Relaxed structures: P-3m1 BaMg2Bi2(0001) on P63/mmc WS2(0001)

3 cells of BaMg2Bi2(0001) on 7 of WS2(0001), with [1-100] along [5-4-10]; the film is strained by −0.5% and −0.5% in the plane and +0.4% along its normal. The learned potential PET-MAD placed the film on the substrate, for up to three pairs of terminations. DFT then relaxed up to 6 Å on each side of the interface, with the rest of the substrate held and the rest of the film rigid, and the same atoms of each slab alone.

The interface (9 Ba, 18 Bi, 18 Mg, 56 S and 28 W atoms), relaxed in r2SCAN+rVV10:
129
Lattice="-1.5837 8.2292 0 -6.3348 -5.4861 0 0 0 60.48" pbc="T T F"
S -6.334 -1.83 6.847
S -3.166 -1.83 6.847
S -4.75 0.913 6.847
S -1.583 0.913 6.847
S -6.334 3.656 6.847
S -3.166 3.656 6.847
S -1.583 6.4 6.847
W -6.335 -3.659 8.408
W -4.752 -0.916 8.408
W -1.584 -0.916 8.408
W -6.335 1.827 8.408
W -3.168 1.827 8.408
W -4.752 4.57 8.408
W -1.584 4.57 8.408
S -6.335 -1.829 9.971
S -3.167 -1.829 9.971
S -4.751 0.914 9.971
S -1.584 0.914 9.971
S -6.335 3.657 9.971
S -3.167 3.657 9.971
S -1.584 6.4 9.971
S -6.335 -3.657 13.023
S -4.751 -0.914 13.023
S -1.584 -0.914 13.023
S -6.335 1.829 13.023
S -3.167 1.829 13.023
S -4.751 4.572 13.023
S -1.584 4.572 13.023
W -6.335 -1.829 14.585
W -3.167 -1.829 14.585
W -4.751 0.914 14.585
W -1.584 0.914 14.585
W -6.335 3.657 14.585
W -3.167 3.657 14.585
W -1.584 6.401 14.585
S -6.335 -3.657 16.147
S -4.751 -0.914 16.147
S -1.584 -0.914 16.147
S -6.335 1.829 16.147
S -3.167 1.829 16.147
S -4.751 4.572 16.147
S -1.584 4.572 16.147
S -6.335 -1.829 19.233
S -3.167 -1.829 19.233
S -4.751 0.914 19.233
S -1.584 0.914 19.233
S -6.335 3.657 19.233
S -3.167 3.657 19.233
S -1.584 6.401 19.233
W -6.335 -3.657 20.795
W -4.751 -0.914 20.795
W -1.584 -0.914 20.795
W -6.335 1.829 20.795
W -3.167 1.829 20.795
W -4.751 4.572 20.795
W -1.584 4.572 20.795
S -6.335 -1.829 22.357
S -3.167 -1.829 22.357
S -4.751 0.914 22.357
S -1.584 0.914 22.357
S -6.335 3.657 22.357
S -3.167 3.657 22.357
S -1.584 6.401 22.357
S -6.333 -3.646 25.444
S -4.764 -0.914 25.436
S -1.596 -0.918 25.424
S -6.355 1.849 25.433
S -3.178 1.842 25.393
S -4.769 4.584 25.448
S -1.583 4.583 25.433
W -6.349 -1.817 27.011
W -3.174 -1.811 27.006
W -4.756 0.932 26.969
W -1.608 0.919 26.967
W -6.345 3.659 27.019
W -3.168 3.656 26.979
W -1.596 6.409 27.003
S -3.178 1.835 28.522
S -6.37 -3.662 28.573
S -4.765 -0.88 28.569
S -1.593 -0.894 28.564
S -6.335 1.822 28.573
S -4.737 4.579 28.575
S -1.602 4.579 28.576
Mg -3.926 4.778 31.246
Mg -5.457 0.182 31.255
Mg -0.67 1.158 31.261
Bi -3.346 2.036 32.007
Bi -1.771 6.607 31.97
Bi -4.93 -2.526 32.083
Ba -2.812 -0.701 34.264
Ba -5.994 2.944 34.262
Ba -1.246 3.878 34.262
Bi -5.462 0.211 36.454
Bi -0.711 1.125 36.454
Bi -3.878 4.783 36.454
Mg -4.934 -2.532 37.392
Mg -3.35 2.04 37.392
Mg -1.766 6.612 37.392
Mg -5.461 0.212 39.404
Mg -0.71 1.126 39.404
Mg -3.877 4.784 39.404
Bi -4.933 -2.532 40.343
Bi -3.35 2.04 40.343
Bi -1.766 6.612 40.343
Ba -2.822 -0.703 42.538
Ba -5.989 2.954 42.538
Ba -1.238 3.868 42.538
Bi -5.462 0.211 44.734
Bi -0.711 1.125 44.734
Bi -3.878 4.783 44.734
Mg -4.934 -2.532 45.672
Mg -3.35 2.04 45.672
Mg -1.766 6.612 45.672
Mg -5.461 0.212 47.684
Mg -0.71 1.126 47.684
Mg -3.877 4.784 47.684
Bi -4.933 -2.532 48.622
Bi -3.35 2.04 48.622
Bi -1.766 6.612 48.622
Ba -2.826 -0.705 50.834
Ba -5.994 2.952 50.834
Ba -1.242 3.866 50.834
Bi -5.462 0.212 53.141
Bi -0.711 1.126 53.141
Bi -3.879 4.784 53.141
Mg -4.935 -2.528 53.709
Mg -3.351 2.044 53.709
Mg -1.768 6.615 53.709

The strained slab of P-3m1 BaMg2Bi2(0001) alone (9 Ba, 18 Bi and 18 Mg atoms), relaxed in r2SCAN+rVV10:
45
Lattice="-1.5837 8.2292 0 -6.3348 -5.4861 0 0 0 35.84" pbc="T T F"
Mg -5.486 0.226 6.746
Mg -0.736 1.141 6.746
Mg -3.901 4.797 6.745
Bi -4.957 -2.518 7.316
Bi -3.373 2.053 7.318
Bi -1.788 6.626 7.319
Ba -2.844 -0.69 9.63
Ba -6.01 2.968 9.633
Ba -1.26 3.882 9.629
Bi -5.481 0.224 11.84
Bi -0.73 1.138 11.84
Bi -3.898 4.795 11.84
Mg -4.953 -2.519 12.778
Mg -3.369 2.053 12.778
Mg -1.786 6.624 12.778
Mg -5.481 0.224 14.79
Mg -0.73 1.139 14.79
Mg -3.897 4.796 14.79
Bi -4.953 -2.519 15.729
Bi -3.369 2.053 15.729
Bi -1.786 6.624 15.729
Ba -2.842 -0.691 17.924
Ba -6.009 2.967 17.924
Ba -1.258 3.881 17.924
Bi -5.481 0.224 20.12
Bi -0.73 1.138 20.12
Bi -3.898 4.795 20.12
Mg -4.953 -2.519 21.058
Mg -3.369 2.053 21.058
Mg -1.786 6.624 21.058
Mg -5.481 0.224 23.07
Mg -0.73 1.139 23.07
Mg -3.897 4.796 23.07
Bi -4.953 -2.519 24.008
Bi -3.369 2.053 24.008
Bi -1.786 6.624 24.008
Ba -2.846 -0.693 26.22
Ba -6.013 2.965 26.22
Ba -1.262 3.879 26.22
Bi -5.482 0.224 28.526
Bi -0.731 1.139 28.526
Bi -3.898 4.796 28.526
Mg -4.955 -2.516 29.095
Mg -3.371 2.056 29.095
Mg -1.787 6.628 29.095
